Relaxed surfaces of Mo5As4 (I4/m)

Miller indices refer to the conventional cell with roughly a = 9.6 Å, c = 3.3 Å. A slab's termination, or an adsorbate's site, needn't be the most stable one. Unless it was free, the lattice is the bulk crystal's, which may come from another functional.

A (001) slab (24 As and 30 Mo atoms), relaxed in RPBE:
54
Lattice="9.7253 0 0 0 9.7253 0 0 0 22.8613" pbc="T T F"
As 2.511 0.767 7.09
As 8.959 2.511 7.09
As 0.767 7.215 7.09
As 7.215 8.959 7.09
Mo 0 0 7.34
Mo 3.685 3.16 7.485
Mo 6.566 3.685 7.485
Mo 3.16 6.04 7.485
Mo 6.04 6.566 7.485
Mo 7.777 1.145 8.946
Mo 1.145 1.948 8.946
As 5.381 1.994 8.942
As 1.994 4.345 8.942
As 7.731 5.381 8.942
As 4.345 7.731 8.942
Mo 8.58 7.777 8.946
Mo 1.948 8.58 8.946
Mo 4.863 4.863 9.113
Mo 0 0 10.52
As 2.786 0.586 10.565
As 9.139 2.786 10.565
As 0.586 6.939 10.565
As 6.939 9.139 10.565
Mo 3.653 2.927 10.658
Mo 6.798 3.653 10.658
Mo 2.927 6.072 10.658
Mo 6.072 6.798 10.658
Mo 7.79 1.21 12.203
Mo 1.21 1.935 12.203
Mo 8.516 7.79 12.203
Mo 1.935 8.516 12.203
As 5.449 2.077 12.297
As 2.077 4.276 12.297
Mo 4.863 4.863 12.341
As 7.648 5.449 12.297
As 4.276 7.648 12.297
Mo 0 0 13.748
As 2.868 0.518 13.92
Mo 3.717 2.915 13.915
As 9.207 2.868 13.92
Mo 6.811 3.717 13.915
Mo 2.915 6.008 13.915
Mo 6.008 6.811 13.915
As 0.518 6.857 13.92
As 6.857 9.207 13.92
Mo 8.022 1.178 15.376
Mo 1.178 1.703 15.376
Mo 8.548 8.022 15.376
Mo 1.703 8.548 15.376
Mo 4.863 4.863 15.521
As 5.629 2.352 15.771
As 2.352 4.096 15.771
As 7.373 5.629 15.771
As 4.096 7.373 15.771

A (001) slab with N added as an adsorbate (24 As, 30 Mo and 1 N atoms), relaxed in RPBE with the first 27 atoms held:
55
Lattice="9.7253 0 0 0 9.7253 0 0 0 22.8613" pbc="T T F"
As 2.511 0.767 5.84
As 8.959 2.511 5.84
As 0.767 7.215 5.84
As 7.215 8.959 5.84
Mo 0 0 6.09
Mo 3.685 3.16 6.235
Mo 6.566 3.685 6.235
Mo 3.16 6.04 6.235
Mo 6.04 6.566 6.235
Mo 7.777 1.145 7.696
Mo 1.145 1.948 7.696
As 5.381 1.994 7.692
As 1.994 4.345 7.692
As 7.731 5.381 7.692
As 4.345 7.731 7.692
Mo 8.58 7.777 7.696
Mo 1.948 8.58 7.696
Mo 4.863 4.863 7.863
Mo 0 0 9.27
As 2.786 0.586 9.315
As 9.139 2.786 9.315
As 0.586 6.939 9.315
As 6.939 9.139 9.315
Mo 3.653 2.927 9.408
Mo 6.798 3.653 9.408
Mo 2.927 6.072 9.408
Mo 6.072 6.798 9.408
Mo 7.786 1.206 10.946
Mo 1.206 1.939 10.948
Mo 8.519 7.785 10.946
Mo 1.94 8.52 10.947
As 5.448 2.085 11.045
As 2.086 4.277 11.045
As 7.639 5.447 11.046
As 4.277 7.64 11.044
Mo 4.862 4.861 11.068
Mo 9.723 9.723 12.461
As 2.892 0.521 12.664
Mo 3.722 2.903 12.682
As 9.201 2.895 12.662
Mo 6.819 3.723 12.684
Mo 2.905 6.005 12.681
As 0.522 6.832 12.661
Mo 6.002 6.819 12.682
As 6.83 9.201 12.66
Mo 8.002 1.16 14.095
Mo 1.16 1.723 14.098
Mo 8.563 8.003 14.098
Mo 1.72 8.564 14.102
Mo 4.859 4.863 14.261
As 5.648 2.349 14.534
As 2.347 4.074 14.533
As 7.375 5.649 14.535
As 4.072 7.377 14.535
N 9.721 0.002 14.737

A (001) slab with O added as an adsorbate (24 As, 30 Mo and 1 O atoms), relaxed in RPBE with the first 27 atoms held:
55
Lattice="9.7253 0 0 0 9.7253 0 0 0 22.8613" pbc="T T F"
As 2.511 0.767 5.84
As 8.959 2.511 5.84
As 0.767 7.215 5.84
As 7.215 8.959 5.84
Mo 0 0 6.09
Mo 3.685 3.16 6.235
Mo 6.566 3.685 6.235
Mo 3.16 6.04 6.235
Mo 6.04 6.566 6.235
Mo 7.777 1.145 7.696
Mo 1.145 1.948 7.696
As 5.381 1.994 7.692
As 1.994 4.345 7.692
As 7.731 5.381 7.692
As 4.345 7.731 7.692
Mo 8.58 7.777 7.696
Mo 1.948 8.58 7.696
Mo 4.863 4.863 7.863
Mo 0 0 9.27
As 2.786 0.586 9.315
As 9.139 2.786 9.315
As 0.586 6.939 9.315
As 6.939 9.139 9.315
Mo 3.653 2.927 9.408
Mo 6.798 3.653 9.408
Mo 2.927 6.072 9.408
Mo 6.072 6.798 9.408
Mo 7.793 1.204 10.938
Mo 1.198 1.931 10.956
As 5.448 2.084 11.018
As 2.058 4.278 11.037
As 7.674 5.431 11.039
As 4.277 7.629 11.044
Mo 8.531 7.778 10.953
Mo 1.937 8.518 10.97
Mo 4.862 4.86 11.061
Mo 9.679 0.01 12.55
As 2.903 0.547 12.547
Mo 3.711 2.911 12.64
As 6.788 9.238 12.617
As 9.238 2.875 12.743
Mo 6.816 3.681 12.655
Mo 2.908 5.997 12.67
Mo 6.048 6.812 12.656
As 0.558 6.931 12.765
Mo 8.387 7.925 14.021
Mo 7.923 1.193 14.067
Mo 1.268 1.661 14.224
Mo 4.862 4.85 14.24
Mo 1.903 8.693 14.191
As 5.574 2.339 14.51
As 2.355 4.129 14.502
As 7.362 5.55 14.509
As 4.16 7.396 14.488
O 1.538 0.325 15.562

A (001) slab with O added as an adsorbate (24 As, 30 Mo and 1 O atoms), relaxed in RPBE with the first 27 atoms held:
55
Lattice="9.7253 0 0 0 9.7253 0 0 0 22.8613" pbc="T T F"
As 2.511 0.767 5.84
As 8.959 2.511 5.84
As 0.767 7.215 5.84
As 7.215 8.959 5.84
Mo 0 0 6.09
Mo 3.685 3.16 6.235
Mo 6.566 3.685 6.235
Mo 3.16 6.04 6.235
Mo 6.04 6.566 6.235
Mo 7.777 1.145 7.696
Mo 1.145 1.948 7.696
As 5.381 1.994 7.692
As 1.994 4.345 7.692
As 7.731 5.381 7.692
As 4.345 7.731 7.692
Mo 8.58 7.777 7.696
Mo 1.948 8.58 7.696
Mo 4.863 4.863 7.863
Mo 0 0 9.27
As 2.786 0.586 9.315
As 9.139 2.786 9.315
As 0.586 6.939 9.315
As 6.939 9.139 9.315
Mo 3.653 2.927 9.408
Mo 6.798 3.653 9.408
Mo 2.927 6.072 9.408
Mo 6.072 6.798 9.408
Mo 7.777 1.213 10.948
Mo 1.213 1.949 10.948
Mo 8.513 7.777 10.948
Mo 1.949 8.513 10.948
As 5.446 2.086 11.059
As 2.086 4.279 11.059
Mo 4.863 4.863 11.115
As 7.64 5.446 11.059
As 4.279 7.64 11.059
Mo 0 0 12.304
As 2.848 0.532 12.707
As 9.193 2.848 12.707
Mo 3.731 2.909 12.689
Mo 6.816 3.731 12.689
Mo 2.909 5.995 12.689
Mo 5.995 6.816 12.689
As 0.532 6.877 12.707
As 6.877 9.193 12.707
Mo 8.125 1.079 14.195
Mo 1.079 1.6 14.195
Mo 8.647 8.125 14.195
Mo 1.6 8.647 14.195
Mo 4.863 4.863 14.3
As 5.665 2.352 14.54
As 2.352 4.061 14.54
As 7.374 5.665 14.54
As 4.061 7.374 14.54
O 0 0 15.245
